Relaxed structures from a DFT study of the reaction N2(g) → N2* (addition to dangling bonds; one N atom bonds to each site) at two neighbouring atoms of a step's edge (bare Si and bare Si) on otherwise H-covered 4H-SiC(000-1) with bilayer steps

They can include metastable forms and reference structures, such as a clean host or a free molecule. Learned potentials proposed many of the starting structures, and made any amorphous part.

A slab (C80H70N2Si80), relaxed in r2SCAN+rVV10 with the first 96 atoms held:
232
Lattice="12.2996 0 0 0 21.3035 0 0 0 22.5" pbc="T T F"
H 0 0 6
H 3.075 0 6
H 6.15 0 6
H 9.225 0 6
H 1.537 2.663 6
H 4.612 2.663 6
H 7.687 2.663 6
H 10.762 2.663 6
H 0 5.326 6
H 3.075 5.326 6
H 6.15 5.326 6
H 9.225 5.326 6
H 1.537 7.989 6
H 4.612 7.989 6
H 7.687 7.989 6
H 10.762 7.989 6
H 0 10.652 6
H 3.075 10.652 6
H 6.15 10.652 6
H 9.225 10.652 6
H 1.537 13.315 6
H 4.612 13.315 6
H 7.687 13.315 6
H 10.762 13.315 6
H 0 15.978 6
H 3.075 15.978 6
H 6.15 15.978 6
H 9.225 15.978 6
H 1.537 18.641 6
H 4.612 18.641 6
H 7.687 18.641 6
H 10.762 18.641 6
Si 0 0 7.49
Si 3.075 0 7.49
Si 6.15 0 7.49
Si 9.225 0 7.49
Si 1.537 2.663 7.49
Si 4.612 2.663 7.49
Si 7.687 2.663 7.49
Si 10.762 2.663 7.49
Si 0 5.326 7.49
Si 3.075 5.326 7.49
Si 6.15 5.326 7.49
Si 9.225 5.326 7.49
Si 1.537 7.989 7.49
Si 4.612 7.989 7.49
Si 7.687 7.989 7.49
Si 10.762 7.989 7.49
Si 0 10.652 7.49
Si 3.075 10.652 7.49
Si 6.15 10.652 7.49
Si 9.225 10.652 7.49
Si 1.537 13.315 7.49
Si 4.612 13.315 7.49
Si 7.687 13.315 7.49
Si 10.762 13.315 7.49
Si 0 15.978 7.49
Si 3.075 15.978 7.49
Si 6.15 15.978 7.49
Si 9.225 15.978 7.49
Si 1.537 18.641 7.49
Si 4.612 18.641 7.49
Si 7.687 18.641 7.49
Si 10.762 18.641 7.49
C 0 1.775 8.117
C 3.075 1.775 8.117
C 6.15 1.775 8.117
C 9.225 1.775 8.117
C 1.537 4.438 8.117
C 4.612 4.438 8.117
C 7.687 4.438 8.117
C 10.762 4.438 8.117
C 0 7.101 8.117
C 3.075 7.101 8.117
C 6.15 7.101 8.117
C 9.225 7.101 8.117
C 1.537 9.764 8.117
C 4.612 9.764 8.117
C 7.687 9.764 8.117
C 10.762 9.764 8.117
C 0 12.427 8.117
C 3.075 12.427 8.117
C 6.15 12.427 8.117
C 9.225 12.427 8.117
C 1.537 15.09 8.117
C 4.612 15.09 8.117
C 7.687 15.09 8.117
C 10.762 15.09 8.117
C 0 17.753 8.117
C 3.075 17.753 8.117
C 6.15 17.753 8.117
C 9.225 17.753 8.117
C 1.537 20.416 8.117
C 4.612 20.416 8.117
C 7.687 20.416 8.117
C 10.762 20.416 8.117
Si 0 1.78 10.002
Si 3.075 1.779 10.003
Si 6.15 1.78 10.003
Si 9.225 1.779 10.003
Si 1.538 4.441 10
Si 4.61 4.439 9.997
Si 7.687 4.439 9.998
Si 10.762 4.441 9.999
Si 0.001 7.103 10.001
Si 3.075 7.102 9.998
Si 6.146 7.092 10
Si 9.225 7.102 9.999
Si 1.536 9.762 10
Si 4.606 9.763 9.999
Si 7.692 9.76 10.001
Si 10.764 9.761 10
Si 0 12.422 9.999
Si 3.073 12.422 9.998
Si 6.151 12.424 9.998
Si 9.226 12.423 9.999
Si 1.537 15.09 10.008
Si 4.612 15.09 10.008
Si 7.688 15.09 10.008
Si 10.763 15.089 10.008
Si 0 17.747 10.014
Si 3.075 17.747 10.014
Si 6.15 17.748 10.014
Si 9.225 17.748 10.014
Si 1.537 20.423 9.986
Si 4.612 20.423 9.986
Si 7.687 20.423 9.986
Si 10.762 20.423 9.986
C 1.537 0.889 10.59
C 4.612 0.889 10.591
C 7.687 0.889 10.591
C 10.762 0.889 10.591
C 0 3.555 10.591
C 3.074 3.553 10.591
C 6.149 3.555 10.591
C 9.225 3.555 10.591
C 1.538 6.217 10.584
C 4.607 6.212 10.574
C 7.688 6.215 10.582
C 10.762 6.216 10.583
C 0 8.874 10.633
C 3.075 8.879 10.626
C 6.147 8.866 10.646
C 9.225 8.875 10.631
C 1.538 11.533 10.632
C 4.613 11.535 10.629
C 7.687 11.532 10.632
C 10.763 11.533 10.631
C 0 14.195 10.629
C 3.075 14.194 10.628
C 6.15 14.195 10.628
C 9.225 14.195 10.629
C 0 19.537 10.567
C 3.075 19.537 10.567
C 6.15 19.537 10.567
C 9.225 19.537 10.567
C 1.538 16.867 10.664
C 4.613 16.867 10.663
C 7.688 16.867 10.663
C 10.762 16.867 10.664
H 1.537 0.883 11.692
H 4.612 0.884 11.692
H 7.687 0.884 11.692
H 10.762 0.884 11.692
H -0.001 3.559 11.693
H 3.077 3.559 11.692
H 6.149 3.562 11.692
H 9.223 3.559 11.693
H 1.549 6.21 11.685
H 4.596 6.205 11.673
H 7.701 6.189 11.681
H 10.761 6.199 11.682
H 0 19.584 11.661
H 3.075 19.584 11.661
H 6.15 19.584 11.661
H 9.225 19.585 11.661
Si -0.001 8.864 12.515
Si 3.079 8.855 12.513
Si 6.149 8.945 12.506
Si 9.232 8.864 12.511
Si 1.54 11.513 12.522
Si 4.609 11.531 12.515
Si 7.692 11.525 12.522
Si 10.765 11.517 12.521
Si 0.001 14.175 12.517
Si 3.074 14.177 12.516
Si 6.152 14.179 12.516
Si 9.227 14.177 12.517
Si 1.538 16.845 12.564
Si 4.613 16.845 12.564
Si 7.688 16.846 12.564
Si 10.763 16.845 12.564
H 9.234 7.463 13.027
H 12.289 7.463 13.036
C 1.536 9.73 13.128
C 7.696 9.739 13.128
C 10.763 9.738 13.121
C 4.613 9.752 13.127
C 0.002 12.399 13.118
C 3.074 12.401 13.119
C 6.152 12.403 13.117
C 9.228 12.402 13.118
C 1.538 15.052 13.115
C 4.613 15.052 13.115
C 7.689 15.054 13.115
C 10.764 15.052 13.115
N 5.919 7.26 13.314
C 0.001 17.603 13.313
C 3.075 17.602 13.313
C 6.15 17.602 13.313
C 9.226 17.603 13.313
H 0.001 18.693 13.302
H 3.076 18.692 13.303
H 6.149 18.693 13.303
H 9.227 18.694 13.303
N 6.554 6.741 14.139
H 1.531 9.731 14.227
H 7.689 9.734 14.227
H 10.762 9.736 14.22
H 4.624 9.761 14.226
H 0.001 12.406 14.219
H 3.077 12.411 14.219
H 6.149 12.413 14.218
H 9.228 12.409 14.219
H 1.538 15.04 14.216
H 4.613 15.04 14.215
H 7.689 15.042 14.215
H 10.763 15.04 14.216
H 0.001 17.301 14.369
H 3.075 17.301 14.369
H 6.151 17.301 14.369
H 9.226 17.301 14.369

A slab (C80H70N2Si80), relaxed in r2SCAN+rVV10 with the first 96 atoms held:
232
Lattice="12.2996 0 0 0 21.3035 0 0 0 22.5" pbc="T T F"
H 0 0 6
H 3.075 0 6
H 6.15 0 6
H 9.225 0 6
H 1.537 2.663 6
H 4.612 2.663 6
H 7.687 2.663 6
H 10.762 2.663 6
H 0 5.326 6
H 3.075 5.326 6
H 6.15 5.326 6
H 9.225 5.326 6
H 1.537 7.989 6
H 4.612 7.989 6
H 7.687 7.989 6
H 10.762 7.989 6
H 0 10.652 6
H 3.075 10.652 6
H 6.15 10.652 6
H 9.225 10.652 6
H 1.537 13.315 6
H 4.612 13.315 6
H 7.687 13.315 6
H 10.762 13.315 6
H 0 15.978 6
H 3.075 15.978 6
H 6.15 15.978 6
H 9.225 15.978 6
H 1.537 18.641 6
H 4.612 18.641 6
H 7.687 18.641 6
H 10.762 18.641 6
Si 0 0 7.49
Si 3.075 0 7.49
Si 6.15 0 7.49
Si 9.225 0 7.49
Si 1.537 2.663 7.49
Si 4.612 2.663 7.49
Si 7.687 2.663 7.49
Si 10.762 2.663 7.49
Si 0 5.326 7.49
Si 3.075 5.326 7.49
Si 6.15 5.326 7.49
Si 9.225 5.326 7.49
Si 1.537 7.989 7.49
Si 4.612 7.989 7.49
Si 7.687 7.989 7.49
Si 10.762 7.989 7.49
Si 0 10.652 7.49
Si 3.075 10.652 7.49
Si 6.15 10.652 7.49
Si 9.225 10.652 7.49
Si 1.537 13.315 7.49
Si 4.612 13.315 7.49
Si 7.687 13.315 7.49
Si 10.762 13.315 7.49
Si 0 15.978 7.49
Si 3.075 15.978 7.49
Si 6.15 15.978 7.49
Si 9.225 15.978 7.49
Si 1.537 18.641 7.49
Si 4.612 18.641 7.49
Si 7.687 18.641 7.49
Si 10.762 18.641 7.49
C 0 1.775 8.117
C 3.075 1.775 8.117
C 6.15 1.775 8.117
C 9.225 1.775 8.117
C 1.537 4.438 8.117
C 4.612 4.438 8.117
C 7.687 4.438 8.117
C 10.762 4.438 8.117
C 0 7.101 8.117
C 3.075 7.101 8.117
C 6.15 7.101 8.117
C 9.225 7.101 8.117
C 1.537 9.764 8.117
C 4.612 9.764 8.117
C 7.687 9.764 8.117
C 10.762 9.764 8.117
C 0 12.427 8.117
C 3.075 12.427 8.117
C 6.15 12.427 8.117
C 9.225 12.427 8.117
C 1.537 15.09 8.117
C 4.612 15.09 8.117
C 7.687 15.09 8.117
C 10.762 15.09 8.117
C 0 17.753 8.117
C 3.075 17.753 8.117
C 6.15 17.753 8.117
C 9.225 17.753 8.117
C 1.537 20.416 8.117
C 4.612 20.416 8.117
C 7.687 20.416 8.117
C 10.762 20.416 8.117
Si 0 1.779 10.002
Si 3.075 1.78 10.002
Si 6.15 1.78 10.002
Si 9.224 1.779 10.002
Si 1.538 4.442 10
Si 4.613 4.442 10.001
Si 7.686 4.441 10
Si 10.762 4.441 9.998
Si 0 7.103 10
Si 3.075 7.105 10
Si 6.15 7.106 10
Si 9.224 7.103 10
Si 1.535 9.762 9.998
Si 4.612 9.765 9.996
Si 7.69 9.763 9.997
Si 10.762 9.76 10
Si -0.001 12.422 9.999
Si 3.074 12.42 9.999
Si 6.15 12.42 9.999
Si 9.225 12.422 9.999
Si 1.537 15.088 10.008
Si 4.612 15.087 10.008
Si 7.687 15.088 10.008
Si 10.762 15.089 10.008
Si 0 17.746 10.014
Si 3.075 17.746 10.014
Si 6.15 17.746 10.014
Si 9.225 17.746 10.014
Si 1.538 20.422 9.986
Si 4.612 20.422 9.986
Si 7.687 20.422 9.986
Si 10.762 20.422 9.986
C 1.538 0.889 10.591
C 4.612 0.889 10.59
C 7.687 0.889 10.59
C 10.762 0.889 10.59
C 0 3.555 10.591
C 3.075 3.555 10.592
C 6.15 3.554 10.591
C 9.225 3.555 10.591
C 1.539 6.217 10.583
C 4.612 6.22 10.585
C 7.685 6.218 10.584
C 10.762 6.216 10.582
C 0 8.873 10.632
C 3.074 8.881 10.623
C 6.15 8.883 10.619
C 9.225 8.874 10.632
C 1.536 11.532 10.632
C 4.612 11.532 10.633
C 7.688 11.533 10.632
C 10.762 11.532 10.63
C 0 14.194 10.629
C 3.075 14.192 10.629
C 6.15 14.192 10.629
C 9.225 14.194 10.629
C 0 19.537 10.567
C 3.075 19.536 10.567
C 6.15 19.536 10.567
C 9.225 19.536 10.567
C 1.538 16.865 10.664
C 4.612 16.865 10.664
C 7.687 16.865 10.664
C 10.762 16.866 10.664
H 1.538 0.884 11.692
H 4.613 0.884 11.692
H 7.686 0.884 11.692
H 10.762 0.883 11.692
H 0 3.559 11.693
H 3.077 3.559 11.694
H 6.148 3.555 11.691
H 9.225 3.558 11.693
H 1.546 6.21 11.684
H 4.608 6.222 11.687
H 7.68 6.21 11.685
H 10.762 6.199 11.682
H 0 19.584 11.661
H 3.075 19.584 11.661
H 6.15 19.584 11.661
H 9.225 19.584 11.661
Si 3.067 8.864 12.503
Si 6.158 8.869 12.498
Si 9.229 8.863 12.513
Si 12.295 8.863 12.513
Si 1.537 11.513 12.52
Si 4.612 11.507 12.52
Si 7.688 11.514 12.521
Si 10.762 11.515 12.521
Si 0 14.172 12.517
Si 3.075 14.168 12.517
Si 6.149 14.168 12.517
Si 9.225 14.172 12.517
Si 1.538 16.84 12.565
Si 4.612 16.838 12.565
Si 7.687 16.84 12.565
Si 10.762 16.842 12.564
H 9.235 7.461 13.036
H 12.287 7.461 13.036
C 1.529 9.729 13.127
C 4.613 9.713 13.131
C 7.695 9.73 13.127
C 10.762 9.736 13.121
C 0 12.397 13.118
C 3.075 12.39 13.12
C 6.149 12.39 13.12
C 9.225 12.397 13.118
C 1.538 15.046 13.115
C 4.612 15.045 13.115
C 7.686 15.046 13.115
C 10.762 15.049 13.115
C 0.001 17.597 13.314
C 3.075 17.596 13.314
C 6.149 17.596 13.314
C 9.224 17.597 13.314
H 0.002 18.688 13.302
H 3.076 18.687 13.302
H 6.148 18.687 13.302
H 9.222 18.688 13.302
N 5.575 4.957 14.099
H 1.531 9.732 14.225
H 4.615 9.72 14.229
H 7.691 9.73 14.225
H 10.762 9.736 14.22
H 0 12.405 14.218
H 3.074 12.402 14.22
H 6.15 12.402 14.22
H 9.225 12.405 14.218
H 1.538 15.035 14.216
H 4.612 15.034 14.216
H 7.687 15.035 14.216
H 10.762 15.037 14.216
H 0 17.296 14.37
H 3.075 17.296 14.37
H 6.15 17.296 14.37
H 9.225 17.296 14.37
N 5.888 5.895 14.567

A slab (C80H70N2Si80, net moment 2 μB), relaxed in r2SCAN+rVV10 with the first 96 atoms held:
232
Lattice="12.2996 0 0 0 21.3035 0 0 0 22.5" pbc="T T F"
H 0 0 6
H 3.075 0 6
H 6.15 0 6
H 9.225 0 6
H 1.537 2.663 6
H 4.612 2.663 6
H 7.687 2.663 6
H 10.762 2.663 6
H 0 5.326 6
H 3.075 5.326 6
H 6.15 5.326 6
H 9.225 5.326 6
H 1.537 7.989 6
H 4.612 7.989 6
H 7.687 7.989 6
H 10.762 7.989 6
H 0 10.652 6
H 3.075 10.652 6
H 6.15 10.652 6
H 9.225 10.652 6
H 1.537 13.315 6
H 4.612 13.315 6
H 7.687 13.315 6
H 10.762 13.315 6
H 0 15.978 6
H 3.075 15.978 6
H 6.15 15.978 6
H 9.225 15.978 6
H 1.537 18.641 6
H 4.612 18.641 6
H 7.687 18.641 6
H 10.762 18.641 6
Si 0 0 7.49
Si 3.075 0 7.49
Si 6.15 0 7.49
Si 9.225 0 7.49
Si 1.537 2.663 7.49
Si 4.612 2.663 7.49
Si 7.687 2.663 7.49
Si 10.762 2.663 7.49
Si 0 5.326 7.49
Si 3.075 5.326 7.49
Si 6.15 5.326 7.49
Si 9.225 5.326 7.49
Si 1.537 7.989 7.49
Si 4.612 7.989 7.49
Si 7.687 7.989 7.49
Si 10.762 7.989 7.49
Si 0 10.652 7.49
Si 3.075 10.652 7.49
Si 6.15 10.652 7.49
Si 9.225 10.652 7.49
Si 1.537 13.315 7.49
Si 4.612 13.315 7.49
Si 7.687 13.315 7.49
Si 10.762 13.315 7.49
Si 0 15.978 7.49
Si 3.075 15.978 7.49
Si 6.15 15.978 7.49
Si 9.225 15.978 7.49
Si 1.537 18.641 7.49
Si 4.612 18.641 7.49
Si 7.687 18.641 7.49
Si 10.762 18.641 7.49
C 0 1.775 8.117
C 3.075 1.775 8.117
C 6.15 1.775 8.117
C 9.225 1.775 8.117
C 1.537 4.438 8.117
C 4.612 4.438 8.117
C 7.687 4.438 8.117
C 10.762 4.438 8.117
C 0 7.101 8.117
C 3.075 7.101 8.117
C 6.15 7.101 8.117
C 9.225 7.101 8.117
C 1.537 9.764 8.117
C 4.612 9.764 8.117
C 7.687 9.764 8.117
C 10.762 9.764 8.117
C 0 12.427 8.117
C 3.075 12.427 8.117
C 6.15 12.427 8.117
C 9.225 12.427 8.117
C 1.537 15.09 8.117
C 4.612 15.09 8.117
C 7.687 15.09 8.117
C 10.762 15.09 8.117
C 0 17.753 8.117
C 3.075 17.753 8.117
C 6.15 17.753 8.117
C 9.225 17.753 8.117
C 1.537 20.416 8.117
C 4.612 20.416 8.117
C 7.687 20.416 8.117
C 10.762 20.416 8.117
Si 0 1.779 10.002
Si 3.075 1.779 10.002
Si 6.15 1.78 10.002
Si 9.225 1.78 10.002
Si 1.538 4.442 9.999
Si 4.612 4.443 10
Si 7.687 4.442 10
Si 10.762 4.441 9.998
Si 0 7.103 10
Si 3.075 7.105 10
Si 6.149 7.105 10
Si 9.224 7.103 10
Si 1.535 9.763 9.998
Si 4.613 9.765 9.996
Si 7.689 9.762 9.999
Si 10.762 9.76 10
Si -0.001 12.422 9.999
Si 3.074 12.421 9.999
Si 6.151 12.421 9.999
Si 9.225 12.421 9.999
Si 1.537 15.088 10.008
Si 4.612 15.088 10.008
Si 7.687 15.088 10.008
Si 10.762 15.088 10.008
Si 0 17.746 10.014
Si 3.075 17.746 10.014
Si 6.15 17.746 10.014
Si 9.225 17.746 10.014
Si 1.538 20.422 9.986
Si 4.612 20.422 9.986
Si 7.687 20.422 9.986
Si 10.762 20.422 9.986
C 1.538 0.889 10.59
C 4.612 0.889 10.59
C 7.687 0.889 10.591
C 10.762 0.889 10.591
C 0 3.555 10.591
C 3.075 3.555 10.591
C 6.149 3.555 10.592
C 9.224 3.555 10.591
C 1.539 6.218 10.583
C 4.612 6.219 10.584
C 7.686 6.218 10.584
C 10.762 6.216 10.582
C 0 8.873 10.633
C 3.075 8.882 10.621
C 6.149 8.881 10.623
C 9.225 8.873 10.632
C 1.537 11.532 10.632
C 4.612 11.533 10.632
C 7.688 11.532 10.632
C 10.762 11.532 10.631
C 0 14.194 10.629
C 3.075 14.193 10.629
C 6.15 14.193 10.629
C 9.225 14.194 10.629
C 0 19.536 10.567
C 3.075 19.536 10.567
C 6.15 19.536 10.567
C 9.225 19.536 10.567
C 1.537 16.865 10.664
C 4.612 16.865 10.664
C 7.687 16.865 10.664
C 10.762 16.866 10.664
H 1.538 0.883 11.692
H 4.612 0.883 11.692
H 7.687 0.883 11.692
H 10.762 0.883 11.692
H -0.001 3.558 11.693
H 3.074 3.557 11.693
H 6.15 3.559 11.693
H 9.225 3.559 11.693
H 1.545 6.21 11.684
H 4.613 6.219 11.686
H 7.678 6.21 11.685
H 10.762 6.199 11.682
H 0 19.584 11.661
H 3.075 19.583 11.661
H 6.15 19.584 11.661
H 9.225 19.584 11.661
Si 3.073 8.867 12.499
Si 6.151 8.866 12.504
Si 9.229 8.862 12.513
Si 12.296 8.862 12.514
Si 1.539 11.512 12.521
Si 4.612 11.514 12.519
Si 7.687 11.512 12.52
Si 10.762 11.514 12.521
Si 0 14.171 12.517
Si 3.075 14.17 12.517
Si 6.15 14.17 12.517
Si 9.225 14.171 12.517
Si 1.538 16.84 12.565
Si 4.612 16.839 12.565
Si 7.687 16.84 12.564
Si 10.762 16.841 12.565
H 9.237 7.461 13.036
H 12.289 7.461 13.037
C 1.532 9.727 13.126
C 4.612 9.727 13.132
C 7.693 9.727 13.127
C 10.762 9.735 13.121
C 0 12.395 13.118
C 3.075 12.393 13.119
C 6.151 12.393 13.119
C 9.225 12.395 13.118
C 1.538 15.047 13.115
C 4.613 15.046 13.115
C 7.687 15.047 13.115
C 10.762 15.047 13.115
C 0 17.598 13.314
C 3.075 17.597 13.314
C 6.15 17.597 13.314
C 9.225 17.598 13.314
H 0.001 18.688 13.302
H 3.076 18.688 13.302
H 6.149 18.688 13.302
H 9.224 18.688 13.302
H 1.538 9.727 14.225
H 4.607 9.732 14.229
H 7.693 9.731 14.226
H 10.762 9.736 14.22
H 0 12.403 14.218
H 3.076 12.404 14.219
H 6.15 12.404 14.219
H 9.225 12.404 14.218
H 1.538 15.036 14.216
H 4.612 15.035 14.216
H 7.687 15.036 14.216
H 10.762 15.036 14.216
H 0 17.297 14.37
H 3.075 17.296 14.37
H 6.15 17.296 14.37
H 9.225 17.297 14.37
N 3.693 7.313 15.549
N 4.457 6.533 15.605
